Relaxed point defects in CNS2F5 (P-1)

Each is one defect in a periodic cell, named by the atoms that it adds and removes. Nearby atoms may have rearranged, and its site needn't be the most stable one. Unless it was free, the lattice is the bulk crystal's, which may come from another functional.

One interstitial S atom (C8F40N8S17, charge +1, atomic moments summing to 0.7 μB), loosely relaxed in r2SCAN+rVV10:
73
Lattice="0.168 -6.2204 -7.6656 -0.0569 8.199 -7.6319 9.5173 -7.0473 0.0457" pbc="T T T"
F 1.203 1.515 -14.381
C 5.443 -1.794 -13.643
S 1.98 0.506 -13.423
F 7.444 -5.413 -12.972
S 4.953 -3.107 -13.011
F 2.684 1.751 -12.746
F 2.789 -0.446 -12.435
F 0.805 0.639 -12.352
F 2.341 -3.732 -10.602
S 8.749 -1.274 -10.533
F 4.279 -4.861 -10.395
F 8.905 -4.922 -10.418
F 7.047 -3.628 -10.438
F 2.115 3.419 -10.412
F 4.156 2.436 -10.348
F 6.893 -5.801 -10.018
S 0.324 -1.141 -9.855
S 5.019 -0.962 -9.913
F 2.328 1.271 -9.871
S 7.732 -4.626 -9.368
S 3.057 -4.535 -9.419
C 4.323 -2.224 -9.368
C 9.091 -9.414 -9.266
S 2.965 2.616 -9.296
C 8.982 -2.351 -9.17
S 0.482 6.037 -8.954
N 3.784 -3.163 -8.8
N 8.503 -10.335 -8.709
N 3.597 4.027 -8.656
N 8.674 -3.42 -8.607
F 1.796 -4.289 -8.483
F 8.36 -5.669 -8.367
F 6.544 -4.343 -8.358
F 3.728 -5.412 -8.286
F 1.735 2.718 -8.298
F 3.757 1.744 -8.239
F 5.894 -6.742 -7.146
F 7.835 -7.878 -7.019
F 1.141 0.367 -7.012
F 5.859 0.409 -6.965
F 3.041 -0.826 -6.914
F 7.824 -0.677 -6.863
F 3.216 -7.757 -6.849
N 5.846 -8.99 -6.625
N 5.867 -1.863 -6.552
N 1.011 -1.866 -6.477
N 1.059 5.416 -6.539
S 6.605 -7.621 -6.051
C 5.347 -2.808 -5.968
C 0.634 4.408 -5.957
C 0.645 -2.872 -5.911
S 1.858 -0.509 -5.916
S 6.571 -0.503 -5.886
F 7.353 -6.311 -5.525
S 4.663 -4.055 -5.385
F 2.633 0.779 -5.42
S 0.07 3.125 -5.349
S 9.608 -11.234 -5.249
F 5.435 -7.304 -5.009
F 7.381 -8.439 -4.889
F 0.682 -0.168 -4.883
F 5.364 -0.247 -4.868
F 2.59 -1.352 -4.772
F 7.341 -1.342 -4.757
F 6.967 -4.696 -2.901
F 8.975 -5.708 -2.71
F 7.102 -6.847 -2.352
S 4.843 -2.012 -2.265
F 2.168 0.358 -2.292
S 7.713 -5.496 -1.738
C 4.181 -3.247 -1.636
F 6.431 -5.39 -0.82
F 8.434 -6.391 -0.633

One interstitial S atom (C8F40N8S17, charge -3, atomic moments summing to 0.8 μB), loosely relaxed in r2SCAN+rVV10:
73
Lattice="0.168 -6.2204 -7.6656 -0.0569 8.199 -7.6319 9.5173 -7.0473 0.0457" pbc="T T T"
S 2.104 0.459 -13.719
C 5.441 -1.871 -13.602
S 8.974 -2.955 -13.15
S 4.872 -3.16 -12.996
F 7.399 -5.375 -12.755
F 3.044 -0.505 -12.584
S 1.534 2.626 -11.421
F 0.403 1.308 -11.175
F 6.782 -3.761 -10.635
F 2.254 -3.717 -10.635
F 4.212 -4.812 -10.425
F 0.616 3.447 -10.411
F 4.349 1.911 -10.196
F 6.96 -6.06 -9.884
S 0.188 -1.088 -9.912
S 5.145 -1.098 -9.906
S 9.301 -0.749 -9.893
S 2.978 -4.525 -9.448
C 4.319 -2.27 -9.369
F 2.515 0.598 -9.4
C 9.004 -9.376 -9.309
S 7.638 -4.607 -9.335
S 2.99 2.211 -9.192
C 8.626 -1.948 -9.113
N 3.646 -3.134 -8.811
N 8.448 -10.312 -8.741
N 3.619 3.892 -8.71
F 6.294 -4.407 -8.496
F 1.698 -4.312 -8.528
N 8.135 -2.843 -8.486
F 3.656 -5.394 -8.322
F 1.757 2.414 -8.097
F 8.235 -5.43 -7.984
F 3.891 1.663 -7.987
F 1.415 -6.823 -7.313
F 3.294 -8.069 -7.147
F 5.932 -6.838 -6.999
F 1.087 0.2 -6.957
F 6.102 0.468 -6.957
F 7.899 -7.924 -6.92
F 3.05 -0.888 -6.812
N 1.086 5.159 -6.677
N 5.948 -9.099 -6.563
N 6.037 -1.795 -6.564
N 1.087 -2.055 -6.509
F 8.028 -0.603 -6.547
C 0.545 4.278 -6.068
C 0.424 -2.946 -5.997
C 5.595 -2.817 -6.044
S 6.666 -7.733 -5.93
S 1.793 -0.677 -5.857
S 6.65 -0.465 -5.788
F 3.208 -6.31 -5.718
S 4.974 -4.122 -5.54
F 7.388 -6.414 -5.382
S 9.324 -3.959 -5.306
F 2.504 0.639 -5.295
F 5.29 -0.213 -4.968
F 5.503 -7.467 -4.88
F 0.575 -0.401 -4.857
F 7.466 -8.554 -4.799
F 2.533 -1.512 -4.717
F 7.23 -1.304 -4.561
F 2.542 -4.142 -3.926
F 6.909 -4.678 -2.925
F 8.914 -5.691 -2.728
F 7.04 -6.812 -2.357
S 4.811 -2.134 -2.36
F 2.127 0.37 -2.344
S 7.658 -5.476 -1.755
C 4.144 -3.401 -1.718
F 6.375 -5.354 -0.831
F 8.368 -6.357 -0.644

One interstitial F atom (C8F41N8S16, charge +1), loosely relaxed in r2SCAN+rVV10:
73
Lattice="0.168 -6.2204 -7.6656 -0.0569 8.199 -7.6319 9.5173 -7.0473 0.0457" pbc="T T T"
F 1.284 1.274 -14.655
F 3.256 0.222 -14.418
C 5.443 -1.779 -13.57
S 1.967 0.409 -13.514
F 7.312 -5.262 -13.061
S 4.693 -3.007 -13.02
F 2.622 1.761 -12.951
F 0.711 0.696 -12.558
F 2.685 -0.364 -12.311
F 4.193 -4.76 -10.455
F 6.967 -3.676 -10.549
F 2.262 3.331 -10.547
F 8.994 -4.676 -10.393
F 2.247 -3.625 -10.361
F 4.184 2.192 -10.225
F 7.127 -5.828 -10.021
S 0.112 -1.083 -9.884
S 0.24 6.052 -9.858
S 4.742 -1.077 -9.801
F 2.228 1.228 -9.827
S 3.003 -4.643 -9.406
S 7.75 -4.491 -9.407
C 8.985 -9.403 -9.262
C 8.976 -2.197 -9.262
S 2.93 2.568 -9.311
C 4.203 -2.346 -9.145
N 8.501 -10.365 -8.677
N 8.347 -3.094 -8.706
N 3.654 3.957 -8.728
F 3.732 -5.693 -8.471
F 6.461 -4.398 -8.467
N 3.795 -3.357 -8.543
F 1.811 -4.564 -8.364
F 1.643 2.855 -8.43
F 8.472 -5.377 -8.315
F 6.38 2.779 -8.289
F 3.566 1.729 -8.122
F 5.895 0.167 -7.095
F 1.232 0.302 -7.013
F 5.962 -6.785 -6.934
F 7.976 -7.771 -6.76
F 3.207 -0.76 -6.826
F 7.949 -0.603 -6.777
N 1.256 -1.974 -6.59
N 6.081 -9.056 -6.494
N 1.134 5.239 -6.483
C 5.272 -2.804 -6.372
N 6.196 -2.07 -6.416
S 4.201 -4.017 -6.215
C 0.693 -2.895 -6.003
S 1.906 -0.593 -5.904
S 6.677 -0.448 -5.876
C 0.619 4.285 -5.911
S 6.703 -7.656 -5.825
S 9.517 -11.174 -5.355
S 9.454 -4.023 -5.308
F 2.579 0.721 -5.301
F 7.308 -6.299 -5.241
F 5.374 -0.336 -4.992
F 0.67 -0.356 -4.927
F 5.454 -7.449 -4.841
F 7.472 -8.442 -4.664
F 4.638 -4.395 -4.72
F 2.654 -1.426 -4.743
F 7.421 -1.158 -4.687
F 6.862 -4.76 -2.776
F 8.884 -5.761 -2.675
F 2.103 0.387 -2.464
S 4.926 -2.065 -2.276
F 7.033 -6.899 -2.201
C 4.232 -3.31 -1.691
S 7.675 -5.544 -1.645
F 8.45 -6.415 -0.561

One interstitial F atom (C8F41N8S16, charge -1), loosely relaxed in r2SCAN+rVV10:
73
Lattice="0.168 -6.2204 -7.6656 -0.0569 8.199 -7.6319 9.5173 -7.0473 0.0457" pbc="T T T"
F 1.219 1.377 -14.686
C 5.452 -1.813 -13.613
S 1.913 0.476 -13.593
S 4.833 -3.097 -13.032
F 2.592 1.778 -12.984
F 7.394 -5.417 -12.944
F 0.686 0.697 -12.6
F 2.664 -0.382 -12.454
F 7.012 -3.777 -10.56
F 2.359 -3.75 -10.544
F 2.181 3.398 -10.458
F 9.018 -4.798 -10.362
F 4.279 -4.91 -10.329
F 4.182 2.36 -10.345
S 0.063 6.114 -10.09
F 7.139 -5.896 -9.901
S 0.305 -1.104 -9.85
S 5.004 -0.98 -9.921
F 2.3 1.248 -9.911
S 7.792 -4.528 -9.383
C 8.938 -2.174 -9.408
C 9.114 -9.401 -9.254
S 3.065 -4.547 -9.345
C 4.33 -2.237 -9.343
S 2.957 2.581 -9.329
N 3.831 -3.187 -8.76
N 8.448 -3.11 -8.785
N 8.57 -10.35 -8.708
N 3.639 3.964 -8.674
F 1.823 -4.257 -8.406
F 6.525 -4.348 -8.435
F 1.712 2.728 -8.358
F 3.737 -5.414 -8.201
F 8.517 -5.355 -8.24
F 3.701 1.695 -8.249
F 1.27 0.194 -7.102
F 7.86 -7.813 -6.985
F 5.885 -6.78 -7.049
F 5.841 0.38 -6.959
F 3.241 -7.892 -6.907
F 7.852 -0.617 -6.859
F 3.03 -1.213 -6.722
N 5.948 -9.037 -6.574
N 5.951 -1.896 -6.578
N 1.061 5.332 -6.622
N 0.762 -1.785 -6.055
S 6.668 -7.654 -5.972
C 5.526 -2.877 -5.977
C 0.588 4.362 -6.042
S 6.594 -0.518 -5.891
S 1.828 -0.587 -5.812
C 0.832 -3.032 -5.671
S 9.133 -11.183 -5.591
F 2.82 0.701 -5.607
F 7.351 -6.308 -5.44
S 4.969 -4.159 -5.352
S 9.498 -3.969 -5.41
F 2.07 -3.491 -5.248
F 5.468 -7.396 -4.926
F 5.372 -0.343 -4.871
F 0.783 0.217 -4.863
F 7.461 -8.438 -4.842
F 7.394 -1.345 -4.765
F 2.538 -1.171 -4.466
F 8.912 -5.658 -2.793
F 6.917 -4.589 -2.828
F 7.02 -6.76 -2.397
S 4.766 -1.99 -2.235
F 2.156 0.36 -2.187
S 7.714 -5.471 -1.744
C 4.157 -3.265 -1.633
F 6.476 -5.368 -0.757
F 8.454 -6.43 -0.733

C in place of one N atom (C9F40N7S16, charge +1), loosely relaxed in r2SCAN+rVV10:
72
Lattice="0.168 -6.2204 -7.6656 -0.0569 8.199 -7.6319 9.5173 -7.0473 0.0457" pbc="T T T"
F 1.227 1.269 -14.6
F 3.175 0.159 -14.461
C 5.451 -1.849 -13.656
S 1.933 0.366 -13.499
S 4.728 -3.071 -13.075
F 7.411 -5.295 -13.038
F 2.645 1.682 -12.94
F 0.721 0.658 -12.494
F 2.676 -0.462 -12.348
F 6.94 -3.73 -10.575
F 2.189 3.457 -10.63
F 2.24 -3.856 -10.502
F 4.288 -4.815 -10.398
F 8.979 -4.68 -10.44
F 4.129 2.337 -10.368
F 7.152 -5.876 -10.026
F 2.187 1.333 -9.959
S 4.902 -1.091 -9.875
S 0.213 6.075 -9.876
F 7.099 1.213 -9.682
S 3.067 -4.671 -9.384
S 7.74 -4.516 -9.434
S 2.881 2.668 -9.417
C 4.227 -2.335 -9.28
C 8.947 -2.19 -9.303
N 8.138 -10.022 -9.076
C 9.141 -9.453 -8.792
N 8.334 -3.102 -8.768
N 3.582 4.047 -8.794
N 3.658 -3.256 -8.695
F 6.479 -4.432 -8.48
S 0.992 -1.61 -8.539
F 1.598 2.909 -8.517
F 1.794 -4.6 -8.418
F 3.828 -5.543 -8.312
F 8.516 -5.374 -8.348
F 3.538 1.802 -8.263
F 5.882 0.452 -7.063
F 7.936 -7.782 -6.911
F 5.9 -6.835 -6.928
F 7.859 -0.591 -6.87
F 3.141 -0.471 -6.869
F 1.18 0.627 -6.902
C 1.145 -1.805 -6.793
N 6.082 -9.127 -6.602
N 5.915 -1.809 -6.579
N 1.044 5.22 -6.469
C 0.773 -2.902 -6.144
C 5.423 -2.77 -6
S 6.696 -7.737 -5.903
S 1.864 -0.409 -5.896
S 6.586 -0.419 -5.936
C 0.445 4.322 -5.895
S 0.331 -4.129 -5.361
S 4.77 -4.044 -5.432
F 7.325 -6.409 -5.282
S 9.183 -3.928 -5.281
F 2.538 0.814 -5.158
F 5.343 -0.158 -4.962
F 2.581 -1.394 -4.869
F 0.615 -0.284 -4.912
F 7.545 -8.571 -4.823
F 5.501 -7.602 -4.847
F 7.329 -1.212 -4.762
F 6.82 -4.991 -3.022
F 8.895 -5.679 -2.571
S 4.912 -1.989 -2.306
F 2.291 0.211 -2.329
S 7.56 -5.512 -1.738
C 4.185 -3.221 -1.74
F 6.267 -5.289 -0.879
F 8.34 -5.959 -0.432

C in place of one N atom (C9F40N7S16, charge +3), loosely relaxed in r2SCAN+rVV10:
72
Lattice="0.168 -6.2204 -7.6656 -0.0569 8.199 -7.6319 9.5173 -7.0473 0.0457" pbc="T T T"
F 3.146 0.317 -14.515
F 1.132 1.299 -14.55
C 5.43 -1.775 -13.579
S 1.948 0.44 -13.496
F 7.492 -5.335 -13.108
S 4.953 -3.094 -12.94
F 2.592 1.784 -12.939
F 2.781 -0.379 -12.409
F 0.762 0.616 -12.444
F 6.981 -3.996 -10.574
F 2.215 3.453 -10.565
F 2.086 -3.819 -10.413
F 4.146 2.302 -10.403
F 8.891 -5.152 -10.319
F 4.113 -4.818 -10.323
S 9.504 -1.074 -10.255
S 4.954 -1.191 -9.888
F 2.207 1.323 -9.893
F 6.864 1.149 -9.807
F 6.943 -6.051 -9.705
C 8.923 -2.337 -9.549
S 7.707 -4.713 -9.351
S 2.956 2.634 -9.394
S 2.906 -4.642 -9.3
C 4.172 -2.353 -9.245
N 8.466 -10.362 -9.008
N 8.543 -3.298 -8.932
C 9.27 -9.551 -8.799
N 3.749 4.005 -8.812
N 3.526 -3.205 -8.644
S 0.773 -1.247 -8.527
F 6.516 -4.29 -8.403
F 1.742 2.94 -8.431
F 1.653 -4.51 -8.311
F 3.669 1.776 -8.278
F 3.672 -5.491 -8.22
F 8.416 -5.458 -8.152
F 5.962 0.314 -7.111
F 5.882 -6.697 -6.965
F 1.389 0.809 -6.998
F 7.811 -7.85 -6.945
C 1.126 -1.602 -6.857
F 7.936 -0.716 -6.856
F 3.266 -0.459 -6.911
N 5.825 -8.965 -6.553
N 6.014 -1.928 -6.514
N 1.118 5.242 -6.475
C 0.814 -2.705 -6.184
C 5.344 -2.787 -5.972
S 1.998 -0.245 -5.972
S 6.61 -7.612 -5.915
S 6.675 -0.473 -5.934
C 0.53 4.34 -5.903
F 7.381 -6.333 -5.372
S 4.522 -3.99 -5.433
S 9.276 -3.922 -5.286
S 0.574 -3.842 -5.209
F 2.735 0.918 -5.23
F 5.417 -0.184 -4.992
F 0.734 -0.053 -5.019
F 5.46 -7.346 -4.852
F 2.6 -1.282 -4.928
F 7.408 -8.487 -4.825
F 7.391 -1.231 -4.733
F 6.825 -4.935 -2.934
F 8.787 -5.954 -2.749
S 4.659 -1.869 -2.399
F 2.092 0.248 -2.207
S 7.571 -5.702 -1.789
C 4.144 -3.185 -1.779
F 6.415 -5.354 -0.795
F 8.378 -6.346 -0.61

C in place of one N atom (C9F40N7S16, charge -1), loosely relaxed in r2SCAN+rVV10:
72
Lattice="0.168 -6.2204 -7.6656 -0.0569 8.199 -7.6319 9.5173 -7.0473 0.0457" pbc="T T T"
F 1.225 1.267 -14.676
F 3.224 0.261 -14.484
C 5.5 -1.837 -13.594
S 1.935 0.401 -13.561
S 4.818 -3.103 -13.05
F 2.564 1.74 -12.969
F 7.486 -5.476 -12.903
F 0.689 0.611 -12.583
F 2.695 -0.402 -12.393
F 2.29 -3.809 -10.561
F 2.195 3.452 -10.552
F 6.998 -3.731 -10.522
F 4.3 -4.82 -10.355
F 4.183 2.405 -10.368
F 8.984 -4.789 -10.302
S 0.103 6.048 -10.095
F 2.283 1.31 -9.981
F 7.083 -5.856 -9.876
S 0.26 -1.134 -9.817
S 4.89 -1.001 -9.845
S 3.035 -4.607 -9.389
C 8.941 -2.191 -9.361
S 2.933 2.641 -9.388
S 7.747 -4.502 -9.335
C 4.2 -2.258 -9.286
C 9.091 -9.434 -9.197
N 8.542 -10.388 -8.662
N 3.671 -3.208 -8.728
N 8.416 -3.096 -8.714
N 3.597 4.025 -8.721
F 1.762 -4.47 -8.468
F 1.658 2.802 -8.461
F 6.468 -4.308 -8.405
F 3.761 -5.466 -8.267
F 3.641 1.761 -8.281
F 8.444 -5.353 -8.191
F 1.233 0.352 -7.061
F 5.998 -6.824 -7.03
F 5.956 0.371 -6.953
F 7.989 -7.829 -6.773
F 3.26 -0.653 -6.822
F 7.894 -0.744 -6.778
N 1.138 5.224 -6.564
N 6.061 -9.075 -6.528
N 5.921 -1.902 -6.526
C 1.318 -1.986 -6.427
C 0.624 -2.92 -5.951
C 5.33 -2.817 -5.964
C 0.635 4.27 -5.98
S 6.699 -7.671 -5.88
S 1.933 -0.531 -5.895
S 6.622 -0.547 -5.846
S 9.261 -11.219 -5.475
S 4.565 -4.026 -5.412
F 2.597 0.896 -5.403
F 7.303 -6.307 -5.308
S 9.51 -4.042 -5.349
F 5.415 -7.429 -4.941
F 5.389 -0.275 -4.865
F 0.707 -0.144 -4.87
F 7.409 -8.44 -4.678
F 7.336 -1.407 -4.688
F 2.773 -1.174 -4.644
F 6.95 -4.609 -2.841
F 8.921 -5.717 -2.722
F 6.997 -6.781 -2.389
F 2.256 0.266 -2.31
S 4.866 -1.974 -2.226
S 7.689 -5.5 -1.721
C 4.183 -3.227 -1.659
F 6.416 -5.364 -0.78
F 8.371 -6.465 -0.674

C in place of one N atom (C9F40N7S16, charge -3), loosely relaxed in r2SCAN+rVV10:
72
Lattice="0.168 -6.2204 -7.6656 -0.0569 8.199 -7.6319 9.5173 -7.0473 0.0457" pbc="T T T"
F 1.063 1.34 -14.653
C 5.643 -1.836 -13.571
S 1.855 0.521 -13.545
F 7.482 -5.51 -13.111
S 4.923 -3.096 -13.059
S 8.976 -3.011 -13.08
F 2.335 1.882 -12.913
F 0.579 0.584 -12.579
F 2.663 -0.264 -12.398
F 2.041 3.346 -10.765
F 4.178 1.958 -10.648
F 2.301 -3.818 -10.485
F 6.962 -3.664 -10.545
F 8.933 -4.781 -10.398
F 4.303 -4.843 -10.336
F 2.081 1.152 -10.072
S 0.336 5.978 -10.008
F 7.021 -5.803 -9.945
S 4.606 -0.89 -9.939
S 0.237 -1.129 -9.825
S 2.852 2.44 -9.489
S 7.736 -4.487 -9.399
C 9.061 -2.239 -9.369
S 3.094 -4.596 -9.316
C 4.136 -2.209 -9.319
C 9.054 -9.44 -9.245
N 8.429 -3.106 -8.775
N 8.513 -10.396 -8.712
N 3.766 -3.207 -8.703
F 1.474 2.666 -8.48
F 1.835 -4.433 -8.363
F 6.484 -4.283 -8.431
F 8.427 -5.373 -8.28
F 3.526 1.36 -8.3
F 3.838 -5.453 -8.215
N 3.751 4.645 -8.166
F 6.009 -6.877 -7.055
F 5.942 0.308 -7.147
F 7.899 -0.797 -6.964
F 1.233 0.265 -6.983
F 3.202 -7.672 -6.814
F 8.071 -7.695 -6.744
N 5.912 -1.997 -6.706
F 3.224 -0.809 -6.682
N 1.174 5.311 -6.586
N 6.284 -9.101 -6.467
C 1.215 -2.031 -6.266
S 6.612 -0.605 -6.026
C 0.706 4.322 -6.044
S 6.755 -7.636 -5.874
C 5.353 -2.805 -5.939
C 0.456 -2.934 -5.847
S 1.902 -0.589 -5.795
S 0.107 3.02 -5.482
F 7.24 -6.202 -5.335
F 2.603 0.832 -5.343
F 5.456 -7.467 -4.961
F 5.385 -0.3 -5.029
S 4.687 -3.74 -4.924
F 7.359 -1.431 -4.844
F 0.67 -0.11 -4.802
F 7.528 -8.287 -4.634
F 2.663 -1.207 -4.495
F 6.994 -4.746 -2.909
F 8.987 -5.766 -2.691
F 7.095 -6.886 -2.358
S 5.216 -2.01 -2.408
F 2.272 0.276 -2.193
S 7.706 -5.551 -1.736
C 4.388 -2.903 -1.326
F 6.418 -5.423 -0.84
F 8.403 -6.451 -0.632

C in place of one N atom (C9F40N7S16, charge -4, atomic moments summing to 0.8 μB), loosely relaxed in r2SCAN+rVV10:
72
Lattice="0.168 -6.2204 -7.6656 -0.0569 8.199 -7.6319 9.5173 -7.0473 0.0457" pbc="T T T"
F 1.001 1.402 -14.571
C 5.677 -1.846 -13.535
S 1.82 0.564 -13.501
F 7.455 -5.508 -13.07
S 4.947 -3.077 -12.982
S 8.972 -2.997 -13.013
F 2.329 1.918 -12.865
F 0.562 0.618 -12.502
F 2.651 -0.24 -12.389
F 2.12 -3.788 -10.665
F 2.049 3.402 -10.748
F 6.988 -3.748 -10.559
F 4.184 2.082 -10.645
F 4.295 -4.92 -10.534
F 8.984 -4.782 -10.34
S 4.891 -0.947 -10.069
F 2.127 1.208 -10.059
F 7.107 -5.87 -9.916
S 0.3 6.01 -9.942
S 0.268 -1.144 -9.83
S 2.892 2.5 -9.471
S 3.009 -4.676 -9.429
S 7.748 -4.513 -9.377
C 9.049 -9.438 -9.265
C 9.02 -2.222 -9.335
C 4.299 -2.131 -9.208
N 8.382 -3.097 -8.762
N 8.475 -10.377 -8.736
N 3.861 -2.992 -8.488
F 1.49 2.694 -8.453
F 1.696 -4.549 -8.407
F 6.474 -4.34 -8.447
F 3.781 -5.608 -8.319
F 3.577 1.427 -8.304
F 8.452 -5.353 -8.224
N 3.753 4.684 -8.084
F 6.004 -6.924 -7.111
F 5.932 0.262 -7.103
F 1.249 0.24 -7.034
F 7.922 -0.765 -6.927
F 8.085 -7.684 -6.777
F 3.137 -7.621 -6.801
N 6.01 -2.027 -6.654
F 3.228 -0.846 -6.711
N 1.098 5.372 -6.554
N 6.329 -9.123 -6.444
C 1.193 -2.035 -6.282
C 5.393 -2.856 -5.969
S 6.633 -0.629 -5.99
C 0.719 4.341 -6.016
S 6.763 -7.627 -5.907
C 0.468 -2.945 -5.826
S 1.91 -0.605 -5.828
S 0.221 2.998 -5.461
F 7.224 -6.155 -5.429
F 2.615 0.807 -5.392
S 4.65 -3.874 -5.105
F 5.46 -7.449 -4.997
F 5.406 -0.373 -4.997
F 7.417 -1.42 -4.811
F 0.678 -0.114 -4.839
F 7.553 -8.211 -4.645
F 2.67 -1.233 -4.535
F 6.945 -4.753 -2.914
F 8.923 -5.793 -2.683
S 5.158 -2.082 -2.442
F 7.028 -6.89 -2.305
F 2.168 0.222 -2.349
S 7.657 -5.543 -1.725
C 4.368 -2.903 -1.291
F 6.373 -5.375 -0.822
F 8.351 -6.417 -0.598

C in place of one S atom (C9F40N8S15, charge -2), loosely relaxed in r2SCAN+rVV10:
72
Lattice="0.168 -6.2204 -7.6656 -0.0569 8.199 -7.6319 9.5173 -7.0473 0.0457" pbc="T T T"
F 1.266 1.274 -14.701
F 3.261 0.262 -14.484
C 5.511 -1.806 -13.666
S 1.987 0.455 -13.551
S 4.749 -2.939 -12.97
F 2.63 1.832 -13.042
F 7.264 -5.214 -12.793
F 0.747 0.742 -12.571
F 2.744 -0.282 -12.355
F 2.343 -3.755 -10.553
F 2.159 3.595 -10.526
F 7.072 -3.613 -10.435
F 4.136 2.503 -10.416
S 4.546 -1.473 -10.16
F 9.013 -4.699 -10.109
F 4.427 -4.594 -10.142
F 2.231 1.425 -10.082
S 0.071 6.254 -9.855
F 7.076 -5.723 -9.734
S 0.296 -1.145 -9.711
C 9.026 -9.5 -9.424
S 2.903 2.687 -9.413
S 3.035 -4.52 -9.308
S 7.739 -4.372 -9.198
C 8.924 -2.036 -9.193
C 3.878 -2.096 -8.792
N 8.458 -10.368 -8.688
N 3.583 4.044 -8.693
F 1.608 -4.683 -8.601
N 8.419 -2.971 -8.584
F 1.641 2.831 -8.463
N 3.363 -3.225 -8.4
F 3.598 1.748 -8.359
F 6.232 2.849 -8.442
F 6.43 -4.121 -8.337
F 0.801 -0.057 -8.273
F 3.688 -5.497 -8.199
F 8.367 -5.194 -8.008
F 3.872 -1.222 -7.715
F 6.093 -6.831 -7.087
F 5.936 0.329 -6.897
F 8.092 -7.83 -6.798
N 6.173 -9.118 -6.642
F 7.989 -0.481 -6.517
N 1.169 5.242 -6.487
N 6.213 -1.904 -6.303
N 1.369 -1.914 -6.187
F 2.473 0.064 -6.003
S 6.771 -7.709 -5.939
C 0.739 -2.909 -5.885
C 5.51 -2.781 -5.819
C 0.594 4.385 -5.812
S 6.634 -0.417 -5.696
S 9.467 -11.252 -5.551
S 4.67 -3.982 -5.357
C 1.784 -0.88 -5.358
F 7.356 -6.354 -5.322
F 5.471 -7.485 -5.019
S 9.388 -3.785 -5.013
F 0.729 -0.255 -4.761
F 5.296 -0.267 -4.824
F 7.475 -8.497 -4.728
F 2.589 -1.359 -4.358
F 7.368 -1.076 -4.429
F 6.848 -4.686 -2.945
F 8.84 -5.822 -2.76
F 2.48 0.328 -2.435
F 6.903 -6.828 -2.342
S 4.944 -1.98 -2.147
S 7.6 -5.506 -1.734
C 4.214 -3.22 -1.607
F 8.267 -6.47 -0.629

C in place of one S atom (C9F40N8S15, charge -1, atomic moments summing to 0.6 μB), loosely relaxed in r2SCAN+rVV10:
72
Lattice="0.168 -6.2204 -7.6656 -0.0569 8.199 -7.6319 9.5173 -7.0473 0.0457" pbc="T T T"
F 1.263 1.277 -14.695
F 3.252 0.263 -14.478
C 5.521 -1.826 -13.663
S 1.989 0.476 -13.541
S 4.752 -2.985 -13.016
F 2.637 1.848 -13.047
F 7.283 -5.224 -12.786
F 0.752 0.764 -12.561
F 2.745 -0.261 -12.347
F 2.306 -3.74 -10.551
F 2.153 3.563 -10.514
F 7.073 -3.62 -10.431
F 4.141 2.496 -10.404
S 4.543 -1.484 -10.199
F 9.016 -4.71 -10.117
F 4.403 -4.557 -10.144
F 2.248 1.396 -10.056
S 0.36 -1.137 -9.83
S 0.111 6.227 -9.841
F 7.08 -5.735 -9.74
C 9.064 -9.47 -9.355
S 2.91 2.681 -9.398
S 3.019 -4.504 -9.31
S 7.741 -4.383 -9.202
C 8.942 -2.056 -9.186
C 3.86 -2.076 -8.816
N 8.466 -10.344 -8.722
N 3.577 4.045 -8.688
F 1.594 -4.664 -8.588
N 8.426 -2.987 -8.582
N 3.331 -3.19 -8.411
F 0.741 -0.248 -8.441
F 1.646 2.806 -8.445
F 6.441 -4.141 -8.331
F 3.619 1.748 -8.343
F 3.684 -5.454 -8.195
F 8.38 -5.218 -8.016
F 3.841 -1.18 -7.765
F 6.092 -6.847 -7.059
F 5.938 0.353 -6.895
F 8.1 -7.833 -6.789
N 6.191 -9.131 -6.618
F 7.987 -0.485 -6.528
N 1.16 5.261 -6.452
N 6.191 -1.888 -6.325
N 1.342 -1.884 -6.174
F 2.429 0.099 -6.036
S 6.777 -7.719 -5.917
C 0.724 -2.887 -5.868
C 5.503 -2.772 -5.83
C 0.6 4.374 -5.82
S 6.634 -0.414 -5.702
S 9.455 -11.234 -5.544
S 4.676 -3.977 -5.355
C 1.777 -0.849 -5.353
F 7.362 -6.362 -5.302
S 9.4 -3.869 -5.116
F 5.485 -7.509 -4.992
F 5.302 -0.26 -4.824
F 7.495 -8.505 -4.716
F 0.737 -0.227 -4.726
F 2.615 -1.315 -4.387
F 7.367 -1.1 -4.444
F 6.855 -4.703 -2.896
F 8.822 -5.815 -2.717
F 2.47 0.343 -2.425
F 6.896 -6.842 -2.289
S 4.908 -1.963 -2.145
S 7.59 -5.53 -1.72
C 4.194 -3.212 -1.605
F 6.324 -5.321 -0.778
F 8.283 -6.423 -0.603
